Relaxed structures: amorphous SiO2/HfO2 with an oxide layer of 75% Sn and 25% Dy

Each slab has the added oxide between SiO2 below and HfO2 above. Learned potentials melted, quenched and relaxed it. DFT then relaxed only its middle, for up to 12 steps.

A slab (Dy2Hf24O111Si24Sn6), relaxed in r2SCAN:
167
Lattice="10.5 0 0 0 10.5 0 0 0 29" pbc="T T F"
O 4.05 3.231 5.1
O 6.595 4.036 5.172
O 1.349 4.02 5.352
O 7.47 6.649 5.363
O 6.12 1.372 5.509
O 5.039 7.69 5.518
O 3.249 5.728 5.582
Si 5.555 2.891 5.684
O 6.96 9.418 5.719
Si 2.902 4.169 5.832
O 9.084 4.483 5.771
Si 7.578 5.099 5.937
Si 6.583 7.89 5.999
O 8.576 0.774 6.191
Si 0.034 3.964 6.337
Si 3.808 7.034 6.347
Si 7.029 0.372 6.445
O 2.605 8.134 6.456
O 0.008 2.388 6.724
O 0.534 10.145 6.689
Si 9.966 0.881 7.001
O 5.448 2.96 7.291
Si 1.488 8.949 7.342
O 2.979 3.756 7.424
O 0.316 5.029 7.528
O 6.995 5.216 7.472
O 6.71 7.757 7.623
O 4.504 6.445 7.721
O 0.514 7.755 7.898
O 6.599 0.377 8.07
Si 4.164 3.02 8.248
Si 6.077 6.374 8.19
O 2.411 9.719 8.428
O 9.461 0.794 8.531
Si 0.559 6.25 8.539
O 3.743 1.508 8.656
O 1.166 1.629 9.119
Si 2.467 0.657 9.2
Si 7.858 10.439 9.249
O 2.018 6.276 9.275
O 8.791 9.012 9.258
O 4.472 4.007 9.544
O 9.753 6.396 9.508
O 6.168 6.034 9.813
O 9.415 3.13 10.034
Si 0.437 2.565 10.235
Si 9.332 7.827 10.171
O 6.645 9.563 10.229
O 1.394 3.831 10.334
O 7.97 0.991 10.511
O 6.688 3.237 10.546
Sn 2.797 5.061 10.581
O 2.508 0.446 10.799
Si 8.133 2.528 10.86
Si 5.687 4.476 10.864
O 0.15 8.297 11.033
Si 6.763 6.716 11.32
O 8.215 7.371 11.273
O 2.713 8.466 11.644
O 4.352 4.941 11.732
Si 6.036 9.384 11.673
O 0.457 1.953 11.767
O 5.661 7.775 11.793
Si 1.334 7.699 11.937
O 4.682 10.242 11.896
O 6.718 5.263 11.985
O 1.522 6.061 12.009
Si 3.107 10.024 11.958
O 8.517 2.594 12.459
Si 10.019 2.325 13.03
O 6.827 9.67 13.092
O 2.426 0.013 13.369
O 0.963 7.903 13.511
O 10.35 3.698 13.921
O 2.747 4.345 13.889
O 10.129 0.996 14.001
Sn 1.125 5.473 14.011
Sn 0.758 9.771 14.192
Si 6.183 9.808 14.586
O 9.787 6.087 14.734
O 4.585 9.561 14.718
O 9.638 9.145 15.123
O 6.577 0.727 15.202
Sn 9.01 4.351 15.544
O 4.235 2.142 15.609
O 7.073 8.804 15.602
Dy 8.689 0.6 15.746
O 8.115 2.669 15.692
Sn 3.475 0.312 15.805
Sn 3.029 3.816 15.789
O 1.635 2.314 15.938
O 1.704 5.529 15.948
Hf 8.727 7.516 15.936
O 1.843 9.634 15.855
O 7.589 5.752 15.991
Dy 6.093 2.241 16.937
O 4.724 4.379 17.03
O 10.049 4.238 17.32
O 10.214 7.486 17.328
O 4.87 0.114 17.353
O 10.277 0.515 17.483
O 7.559 0.415 17.69
O 5.153 7.51 17.672
O 7.708 7.617 17.737
O 2.405 0.513 17.782
Hf 6.288 5.71 17.797
O 2.253 7.537 17.834
Hf 1.12 2.156 17.914
O 7.258 3.947 17.887
O 2.223 3.981 17.865
Hf 1.094 5.806 17.941
Hf 6.288 9.209 18.009
Hf 1.122 9.264 17.955
O 4.839 2.278 18.936
Hf 8.901 0.595 19.215
O 10.094 2.366 19.229
Hf 3.772 3.975 19.204
Hf 8.779 3.971 19.182
Hf 3.77 7.464 19.213
Hf 3.823 0.535 19.257
Hf 9.033 7.49 19.277
O 10.141 9.241 19.327
O 4.9 5.646 19.365
O 10.129 5.764 19.361
O 4.912 9.268 19.518
O 2.369 5.762 19.644
O 7.576 5.844 19.579
O 2.356 9.3 19.638
O 2.367 2.202 19.684
O 7.595 9.26 19.671
O 7.691 2.205 19.753
O 3.525 0.508 21.333
O 8.773 0.508 21.326
O 3.522 4.004 21.334
O 8.772 4.005 21.329
O 3.52 7.502 21.327
O 8.769 7.504 21.322
O 0.995 0.507 21.527
O 6.242 0.503 21.524
O 0.992 4.005 21.528
O 6.241 4.002 21.526
O 0.988 7.505 21.517
O 6.24 7.504 21.516
Hf 2.109 2.257 21.818
Hf 7.357 2.254 21.811
Hf 2.106 5.756 21.811
Hf 7.356 5.754 21.805
Hf 2.106 9.254 21.809
Hf 7.356 9.254 21.803
Hf 4.77 0.501 22.918
Hf 10.019 0.504 22.914
Hf 4.77 4.003 22.919
Hf 10.017 4.005 22.917
Hf 4.769 7.502 22.912
Hf 10.017 7.504 22.909
O 0.663 2.255 23.341
O 3.471 2.257 23.297
O 5.914 2.251 23.337
O 8.72 2.257 23.288
O 0.661 5.757 23.335
O 3.47 5.757 23.289
O 5.914 5.755 23.333
O 8.719 5.76 23.285
O 5.915 9.25 23.334
O 0.663 9.252 23.334
O 3.472 9.253 23.284
O 8.721 9.255 23.279

A slab (Dy2Hf24O111Si24Sn6), relaxed in r2SCAN:
167
Lattice="10.5 0 0 0 10.5 0 0 0 29" pbc="T T F"
O 5.556 5.339 5.118
O 2.915 6.08 5.145
O 4.749 7.971 5.239
O 3.831 10.454 5.158
O 6.627 9.704 5.262
O 1.243 9.675 5.393
Si 4.431 6.442 5.624
O 7.293 3.114 5.67
O 9.223 9.119 5.661
Si 5.069 9.499 5.698
O 1.045 4.351 5.779
O 0.517 7.113 5.777
Si 2.395 0.167 5.956
O 1.891 1.73 6.011
Si 1.555 5.878 6.035
O 9.864 2.401 6.082
Si 6.113 4.17 6.117
Si 0.204 8.68 6.169
Si 7.862 9.688 6.338
Si 0.844 2.901 6.515
Si 8.362 2.306 6.648
O 4.822 3.277 6.589
O 8.015 0.734 6.827
O 4.457 6.346 7.238
O 5.171 9.845 7.297
O 2.683 10.059 7.443
O 6.718 4.893 7.456
O 1.917 5.953 7.616
O 7.599 8.615 7.553
O 0.293 8.938 7.776
O 8.348 3.036 8.119
O 0.941 3.118 8.129
Si 4.509 2.993 8.169
Si 3.371 5.82 8.301
Si 4.021 10.445 8.278
O 3.85 1.557 8.368
Si 7.117 3.914 8.699
O 3.652 4.265 8.718
O 5.891 2.908 8.998
Si 7.661 8.564 9.188
Si 0.243 8.709 9.364
O 3.599 6.805 9.549
Si 0.818 3.226 9.745
O 9.184 8.531 9.739
O 4.035 9.811 9.719
O 6.913 7.253 9.767
O 1.025 7.398 9.887
O 6.958 9.834 9.899
O 7.373 4.734 10.049
O 0.893 10.023 10.034
O 1.229 4.737 10.178
O 1.772 2.057 10.373
O 9.862 2.937 10.409
Si 6.809 6.038 10.826
Si 1.151 6.164 10.933
Si 1.353 0.653 11.091
Si 3.928 6.857 11.128
O 7.904 1.367 11.175
O 5.263 5.957 11.347
Si 4.086 9.905 11.325
Si 7.012 0.033 11.371
Si 9.301 2.051 11.663
O 5.421 0.221 11.776
O 2.543 6.31 11.815
O 4.183 8.336 11.761
O 2.7 0.099 11.85
O 10.354 6.286 11.851
O 0.024 0.965 12.002
O 7.716 6.164 12.147
O 7.724 9.632 12.507
Si 9.133 6.268 12.889
O 8.959 2.873 12.974
O 9.118 7.588 13.842
O 9.506 5.126 13.98
Sn 8.679 9.581 14.21
O 4.955 5.002 14.627
O 0.07 9.548 14.811
Hf 8.897 3.277 14.919
O 1.841 4.8 14.857
O 8.924 1.079 15.004
Sn 3.345 6.037 15.206
O 6.91 2.59 15.276
O 0.488 2.58 15.452
O 7.12 9.872 15.508
Dy 10.156 6.445 15.64
O 1.758 7.323 15.624
O 4.223 7.733 15.796
Sn 5.231 3.51 15.885
Sn 0.255 0.631 15.969
O 3.503 2.479 16.077
O 8.424 4.987 16.148
O 2.215 0.034 16.478
Hf 1.809 3.75 16.529
O 8.55 7.796 16.458
Dy 6.215 8.17 16.518
Hf 7.567 1.053 16.738
O 3.596 5.072 17.048
Hf 2.565 8.475 16.984
O 8.919 2.63 17.066
O 9.387 0.025 17.411
O 5.633 1.268 17.367
O 0.717 5.26 17.384
Sn 3.668 0.974 17.572
O 6.117 3.825 17.616
O 0.689 8.838 17.809
O 4.401 9.435 17.8
O 6.047 6.438 17.922
Sn 7.647 5.207 17.952
O 1.017 2.518 18.13
Hf 9.126 8.485 18.147
O 7.207 9.088 18.425
O 9.156 6.424 18.601
O 2.538 7.185 18.606
O 3.799 2.615 18.754
O 7.625 1.398 18.937
Hf 4.225 5.891 18.931
Hf 9.328 2.516 18.986
O 2.503 0.457 19.271
Hf 5.967 2.642 19.332
Hf 0.725 5.984 19.272
O 7.851 3.879 19.436
Hf 5.628 9.48 19.517
O 2.46 4.779 19.581
Hf 0.982 9.82 19.624
Hf 2.065 2.852 19.771
O 10.279 0.837 19.998
O 10.483 4.126 19.96
O 5.071 4.424 20.03
O 4.835 7.747 19.995
O 10.435 7.976 19.991
O 5.129 0.821 20.052
O 1.056 2.571 21.643
O 6.306 2.572 21.641
O 1.058 6.072 21.645
O 6.307 6.073 21.643
O 1.06 9.566 21.648
O 6.308 9.569 21.644
O 3.78 2.58 21.837
O 9.029 2.571 21.835
O 3.778 6.082 21.839
O 9.03 6.075 21.839
O 3.78 9.577 21.838
O 9.032 9.571 21.838
Hf 4.895 0.827 22.125
Hf 10.146 0.822 22.126
Hf 4.895 4.33 22.125
Hf 10.145 4.323 22.126
Hf 4.897 7.829 22.127
Hf 10.149 7.823 22.13
Hf 2.309 2.578 23.227
Hf 7.557 2.571 23.226
Hf 2.309 6.078 23.231
Hf 7.56 6.072 23.228
Hf 2.312 9.576 23.232
Hf 7.561 9.571 23.228
O 1.014 0.828 23.601
O 3.456 0.829 23.65
O 6.262 0.826 23.6
O 8.705 0.821 23.65
O 1.013 4.328 23.601
O 6.263 4.326 23.599
O 8.705 4.32 23.649
O 1.018 7.822 23.606
O 6.268 7.823 23.601
O 3.456 4.329 23.651
O 3.461 7.83 23.658
O 8.71 7.823 23.656

A slab (Dy2Hf24O111Si24Sn6), relaxed in r2SCAN:
167
Lattice="10.5 0 0 0 10.5 0 0 0 29" pbc="T T F"
O 7.792 6.409 5.17
O 9.318 0.576 5.284
O 6.5 4.325 5.323
O 5.131 6.697 5.278
O 0.735 9.336 5.308
O 4.4 3.028 5.36
O 9.634 3.344 5.454
O 1.735 3.892 5.545
O 7.236 1.981 5.609
O 2.828 7.731 5.567
Si 6.416 5.857 5.745
O 10.344 5.91 5.661
Si 8.843 1.992 5.944
Si 5.953 2.95 5.925
O 9.013 8.357 5.923
Si 9.833 9.723 6.02
Si 0.259 4.372 6.064
Si 9.035 6.769 6.125
Si 2.049 9.017 6.165
Si 3.193 3.701 6.273
O 2.794 10.474 6.272
Si 3.943 6.858 6.38
O 3.531 5.275 6.754
O 3.059 2.506 7.395
O 6.294 5.914 7.374
O 9.304 1.963 7.513
O 5.747 2.725 7.514
Si 2.815 0.906 7.625
O 4.352 7.884 7.617
O 1.593 8.544 7.647
O 9.842 10.011 7.62
O 0.318 4.396 7.692
O 8.743 6.346 7.698
Si 10.226 0.905 8.347
O 1.346 0.961 8.316
O 3.918 0.04 8.51
Si 7.461 5.685 8.476
O 7.516 4.09 8.793
Si 4.2 8.943 8.855
Si 6.353 2.961 8.953
Si 1.185 4.966 9.002
O 2.833 4.773 9.098
O 0.967 6.555 9.142
Si 1.467 8.091 9.233
O 6.962 1.551 9.393
O 5.605 8.877 9.623
O 9.565 0.966 9.84
O 2.981 8.352 9.768
O 5.112 3.466 9.868
O 7.35 6.462 9.85
Si 4.007 4.601 10.218
O 0.71 4.206 10.377
O 0.506 8.79 10.378
Si 8.059 1.044 10.471
O 4.874 5.923 10.612
O 7.568 10.065 10.928
Si 6.398 6.233 11.125
Si 6.201 9.178 11.093
O 1.813 1.901 11.17
Si 1.683 3.494 11.475
O 3.175 4.163 11.536
O 7.975 2.237 11.587
O 6.468 7.697 11.835
O 6.908 4.877 11.914
Si 0.417 9.03 12.006
O 5.184 9.98 12.014
Si 7.658 3.508 12.542
O 9.729 10.088 12.501
O 1.77 9.761 12.567
O 0.152 7.677 12.851
Sn 1.721 1.164 12.987
O 1.261 3.442 13.049
O 8.986 3.909 13.297
O 6.447 3.015 13.59
Si 9.396 0.142 14.012
O 3.427 1.307 13.989
Dy 5.429 10.231 14.049
O 10.468 1.461 14.119
O 7.837 0.522 14.236
Sn 5.37 4.559 14.27
O 3.931 5.816 14.285
Sn 0.006 3.625 14.627
O 6.77 5.859 14.602
Sn 0.079 7.669 14.844
O 10.221 5.648 14.901
O 9.971 9.627 15.155
O 1.951 7.784 15.356
O 5.024 8.618 15.457
Sn 8.316 5.66 15.737
O 1.74 3.387 15.782
Hf 3.671 7.109 15.814
Sn 3.348 1.912 15.917
O 5.112 3.408 15.875
O 8.802 7.581 15.884
O 5.159 0.798 15.992
Dy 7.119 1.921 15.965
O 8.837 3.625 15.957
O 2.379 0.35 16.668
O 7.438 10.47 17.008
O 3.661 5.643 17.298
Hf 5.539 9.566 17.343
O 7.303 5.438 17.492
O 0.274 8.024 17.55
Hf 8.835 9.032 17.474
O 3.58 8.311 17.648
O 3.489 2.864 17.714
O 10.469 5.292 17.688
O 6.941 8.129 17.724
O 0.091 2.8 17.789
O 7.037 2.962 17.841
Hf 1.681 4.132 17.912
Hf 5.345 4.047 18.019
Hf 1.699 9.485 17.967
O 10.184 10.431 18.189
Hf 8.84 3.972 18.264
O 4.774 0.212 18.703
Hf 0.107 6.732 19.203
Hf 3.657 6.906 19.216
Hf 0.161 1.535 19.319
O 1.926 5.64 19.268
O 5.37 5.622 19.253
Hf 7.067 6.811 19.26
O 1.922 0.366 19.409
Hf 3.605 1.578 19.375
O 8.877 8.147 19.436
O 8.808 5.577 19.557
O 1.804 2.93 19.666
O 5.05 3.012 19.694
O 1.846 8.147 19.662
O 5.329 8.069 19.738
O 9.021 2.726 19.772
O 0.094 1.714 21.383
O 3.591 1.715 21.382
O 7.092 1.716 21.384
O 0.094 6.965 21.374
O 3.594 6.966 21.374
O 7.095 6.966 21.376
O 0.094 4.241 21.572
O 3.591 4.241 21.57
O 7.092 4.242 21.572
O 0.093 9.493 21.572
O 3.599 9.494 21.571
O 7.097 9.495 21.569
Hf 1.842 3.124 21.864
Hf 5.341 3.126 21.862
Hf 8.842 3.126 21.863
Hf 1.846 8.378 21.855
Hf 5.347 8.378 21.855
Hf 8.844 8.377 21.858
Hf 0.094 0.461 22.966
Hf 3.596 0.461 22.965
Hf 7.096 0.462 22.966
Hf 0.095 5.713 22.96
Hf 3.593 5.714 22.958
Hf 7.094 5.714 22.96
O 1.841 1.754 23.34
O 5.339 1.758 23.338
O 8.846 1.756 23.338
O 1.842 7.006 23.327
O 5.344 7.009 23.329
O 8.847 7.007 23.332
O 1.844 4.564 23.389
O 5.341 4.568 23.384
O 8.843 4.566 23.387
O 1.847 9.812 23.385
O 5.349 9.815 23.387
O 8.842 9.813 23.39

A slab (Dy2Hf24O111Si24Sn6), relaxed in r2SCAN:
167
Lattice="10.5 0 0 0 10.5 0 0 0 29" pbc="T T F"
O 3.676 7.601 5.02
O 5.307 5.463 5.236
O 3.082 10.198 5.154
O 2.122 2.226 5.317
O 2.661 4.949 5.311
O 0.123 4.007 5.512
O 5.762 9.239 5.527
Si 3.829 6.07 5.617
O 0.396 0.261 5.745
Si 4.127 9.036 5.699
O 7.866 4.524 5.769
O 7.292 7.121 5.761
O 8.358 9.813 5.824
Si 1.979 0.696 5.893
O 8.884 2.026 5.87
Si 1.704 3.715 5.873
Si 6.698 5.622 6.116
Si 9.169 3.607 6.194
Si 7.172 8.71 6.193
Si 9.377 0.523 6.322
O 3.804 6.419 7.2
O 4.008 9.13 7.316
O 2.336 0.606 7.487
O 1.901 3.538 7.476
O 6.119 5.39 7.668
O 9.402 3.874 7.779
O 7.287 8.563 7.827
O 9.405 0.626 7.949
O 8.967 6.445 8.063
Si 3.455 10.267 8.311
Si 4.685 5.792 8.391
Si 9.754 5.168 8.684
O 0.86 5.498 8.736
Si 8.414 7.812 8.738
O 4.608 0.813 8.834
Si 2.075 4.332 8.848
O 9.776 8.707 8.755
O 3.664 4.662 8.956
Si 9.707 10.25 9.276
O 6.717 2.55 9.638
O 4.764 6.869 9.603
O 2.852 9.604 9.645
O 8.808 4.676 9.95
O 0.544 0.159 10.032
Si 5.402 1.6 10.07
O 1.822 3.341 10.1
O 7.768 7.685 10.212
Si 7.99 3.321 10.372
O 8.53 10.165 10.413
O 4.362 2.646 10.759
Si 1.886 10.21 10.802
O 9.094 2.241 10.869
O 5.871 0.534 11.242
Si 2.797 2.627 11.195
Si 4.694 6.638 11.217
Si 8.397 8.767 11.257
O 2.458 1.085 11.436
O 5.994 5.727 11.449
O 3.394 5.762 11.671
O 9.764 8.164 11.771
O 7.447 3.732 11.903
O 1.827 9.149 11.989
O 4.663 7.972 12.115
O 7.392 9.138 12.513
O 2.559 3.467 12.576
Si 6.858 5.107 12.649
Si 6.408 0.001 12.682
O 1.046 5.811 12.701
Sn 8.859 2.356 12.824
Si 2.484 5.09 12.827
Sn 0.824 7.763 12.913
O 8.07 6.132 12.97
O 7.366 1.118 13.411
O 0.061 1.517 13.396
O 5.94 4.566 13.822
O 5.305 10.101 13.81
Sn 4.417 8.332 14.066
O 9.019 3.703 14.207
O 2.45 7.781 14.238
O 3.098 5.157 14.376
Sn 8.117 7.521 14.356
O 10.062 8.184 14.409
O 6.102 7.374 14.592
Si 0.067 1.477 14.999
Sn 4.494 3.834 14.964
O 5.223 2.098 15.182
O 9.19 0.75 15.507
O 1.122 0.382 15.63
O 0.637 5.707 15.68
Dy 6.997 1.218 15.868
O 0.449 2.782 15.898
Hf 9.575 4.554 15.923
O 8.063 6.097 15.869
O 8.038 8.86 15.902
Sn 2.273 6.75 16.087
O 4.191 7.925 16.167
Hf 9.972 9.42 16.165
O 5.007 5.166 16.329
Hf 6.165 6.731 16.576
O 7.965 3.074 16.677
O 3.245 3.084 16.803
O 1.125 8.289 16.789
Hf 1.879 1.728 17.135
O 2.908 0.027 17.79
O 6.205 0.264 17.772
O 2.829 5.837 17.829
O 9.538 4.858 18.046
O 10.132 10.041 18.069
Dy 4.507 4.216 18.242
O 6.569 5.393 18.208
O 5.883 7.832 18.312
Hf 4.654 9.499 18.269
Hf 7.833 3.748 18.528
O 0.798 1.993 18.697
Hf 1.499 9.151 18.657
O 5.996 2.797 18.989
O 3.273 8.263 19.186
O 0.849 7.428 19.433
O 8.44 7.405 19.517
O 8.444 2.182 19.557
Hf 9.97 0.832 19.718
Hf 6.623 0.975 19.716
Hf 9.906 6.039 19.699
Hf 2.677 6.393 19.779
Hf 6.714 6.637 19.814
O 4.548 5.448 20.096
O 5.003 10.234 20.069
O 1.192 5.06 20.247
O 8.183 10.285 20.218
O 8.087 4.989 20.268
O 1.062 10.192 20.275
O 2.925 1.016 21.87
O 6.425 1.019 21.864
O 9.916 1.018 21.866
O 2.927 6.267 21.874
O 6.43 6.27 21.876
O 9.919 6.268 21.878
O 2.93 3.739 22.063
O 6.426 3.741 22.068
O 9.925 3.742 22.066
O 2.928 8.989 22.066
O 6.431 8.988 22.069
O 9.927 8.988 22.066
Hf 4.68 10.102 22.35
Hf 8.178 10.104 22.35
Hf 1.178 4.855 22.355
Hf 4.678 4.855 22.357
Hf 8.176 4.858 22.36
Hf 1.177 10.103 22.351
Hf 2.928 2.266 23.453
Hf 6.426 2.264 23.453
Hf 9.924 2.268 23.452
Hf 2.929 7.518 23.458
Hf 6.43 7.517 23.462
Hf 9.927 7.519 23.462
O 1.17 0.971 23.823
O 4.68 0.968 23.823
O 8.173 0.971 23.824
O 1.179 6.221 23.829
O 4.678 6.221 23.832
O 8.175 6.221 23.84
O 1.179 3.411 23.875
O 4.675 3.411 23.882
O 8.176 3.413 23.882
O 1.178 8.664 23.88
O 4.679 8.663 23.88
O 8.181 8.666 23.884

A slab (Dy2Hf24O111Si24Sn6), relaxed in r2SCAN:
167
Lattice="10.5 0 0 0 10.5 0 0 0 29" pbc="T T F"
O 2.317 4.683 5.005
O 4.77 3.497 5.198
O 10.159 4.002 5.167
O 4.715 6.122 5.276
O 7.372 3.883 5.557
Si 3.841 4.795 5.597
O 1.594 2.268 5.779
Si 1.159 3.825 5.793
O 6.919 7.622 5.809
O 6.469 1.469 6.03
Si 6.066 3.047 6.081
Si 8.874 3.632 6.119
O 2.811 0.039 6.151
O 8.157 9.908 6.152
Si 5.41 7.195 6.285
O 8.982 2.022 6.412
O 4.389 8.449 6.353
O 9.612 7.793 6.566
Si 7.846 0.887 6.708
Si 8.081 8.376 6.693
Si 2.26 1.358 6.927
Si 3.17 9.232 7.044
O 3.602 4.779 7.196
O 1.856 8.238 7.211
O 1.033 4.197 7.38
O 8.996 4.578 7.441
O 3.384 2.216 7.74
O 5.712 3.369 7.653
Si 0.318 7.854 7.686
O 5.585 6.609 7.8
O 1.217 0.791 8.03
Si 4.162 3.597 8.139
O 7.768 0.681 8.293
Si 10.361 4.846 8.294
O 7.567 8.204 8.252
O 3.718 9.927 8.421
O 0.245 6.421 8.46
O 10.392 9.069 8.663
Si 6.419 7.315 8.999
Si 0.462 0.042 9.217
O 4.008 3.76 9.731
O 10.041 4.093 9.668
O 5.39 8.281 9.746
O 5.67 0.376 9.829
Si 7.25 0.686 9.807
O 10.075 1.321 9.8
Si 4.61 9.672 9.77
O 6.923 6.32 10.184
O 7.379 2.189 10.405
O 1.486 10.254 10.407
Si 0.015 2.758 10.453
O 1.594 2.987 10.53
O 8.084 10.026 10.59
Si 3.144 3.097 10.941
O 3.772 9.575 11.156
O 3.463 1.557 11.304
Si 2.615 0.16 11.488
Si 7.031 6.472 11.822
O 9.808 2.863 11.916
Sn 7.795 3.053 12.057
O 7.954 7.804 12.078
Si 8.196 9.423 12.096
O 3.439 4.084 12.185
O 7.621 5.021 12.387
O 5.605 6.662 12.592
O 9.669 9.749 12.691
O 1.889 0.165 12.905
O 7.05 10.257 12.889
O 6.096 2.652 13.232
O 1.109 4.463 13.282
Si 2.723 4.503 13.57
O 8.45 2.571 13.96
Sn 0.396 10.325 14.103
Sn 6.021 0.743 14.197
O 3.29 5.925 14.215
O 4.204 10.495 14.162
Sn 10.306 3.401 14.333
Sn 5.142 6.755 14.498
O 3.024 3.466 14.797
Sn 6.965 3.699 14.889
O 7.055 7.444 14.886
O 0.274 1.566 15.027
O 8.713 4.619 15.316
O 9.384 9.057 15.383
O 1.888 9.548 15.428
Si 3.532 9.777 15.448
O 5.67 5.07 15.608
O 6.717 9.906 15.62
O 4.369 8.306 15.714
Si 7.789 8.666 15.654
O 6.154 2.056 15.762
O 0.62 4.453 15.934
Hf 2.594 4.39 16.491
O 4.191 0.071 16.763
Hf 9.559 5.149 17.124
O 7.694 8.356 17.292
Dy 0.003 9.062 17.318
O 3.538 5.922 17.365
O 4.144 3.396 17.466
Hf 5.603 8.965 17.498
O 7.66 5.685 17.562
O 0.347 6.78 17.552
Hf 5.376 1.733 17.688
O 9.338 0.278 17.948
O 9.41 3.313 17.913
Hf 5.568 5.058 17.856
O 1.438 0.098 18.049
O 1.676 3.31 18.026
O 6.633 3.287 18.057
O 6.475 0.127 18.189
O 5.689 7.057 18.423
Hf 0.214 1.774 18.473
O 4.134 9.037 18.922
O 4.055 1.536 19.272
Hf 7.714 6.995 19.254
O 9.448 8.293 19.323
O 9.397 5.48 19.409
Hf 8.062 0.042 19.513
Hf 3.06 3.362 19.5
Hf 8.092 3.435 19.532
Dy 3.624 6.89 19.494
Hf 2.786 10.393 19.481
O 4.424 4.832 19.601
Hf 0.343 6.821 19.569
O 1.704 8.484 19.925
O 1.638 1.718 20.046
O 6.95 1.733 20.044
O 9.427 1.783 19.958
O 6.943 5.179 20.014
O 1.754 5.365 19.983
O 6.961 8.777 20.012
O 2.902 3.445 21.648
O 2.898 6.952 21.646
O 2.904 10.444 21.644
O 8.153 3.442 21.652
O 8.15 6.941 21.651
O 8.156 10.437 21.652
O 0.377 3.445 21.84
O 5.63 3.444 21.846
O 0.374 6.946 21.84
O 5.625 6.944 21.843
O 0.379 10.444 21.839
O 5.63 10.443 21.845
Hf 1.495 1.694 22.129
Hf 6.745 1.693 22.138
Hf 1.491 5.197 22.131
Hf 6.742 5.195 22.136
Hf 1.494 8.695 22.128
Hf 6.743 8.693 22.136
Hf 4.158 3.443 23.233
Hf 9.41 3.442 23.233
Hf 4.155 6.945 23.231
Hf 9.408 6.943 23.232
Hf 4.158 10.442 23.23
Hf 9.413 10.441 23.232
O 2.866 1.696 23.601
O 8.119 1.695 23.607
O 2.862 5.199 23.602
O 8.116 5.195 23.606
O 2.865 8.7 23.602
O 8.116 8.692 23.608
O 0.059 1.692 23.653
O 5.306 1.693 23.658
O 0.056 5.194 23.655
O 5.303 5.194 23.659
O 0.058 8.694 23.655
O 5.306 8.691 23.658
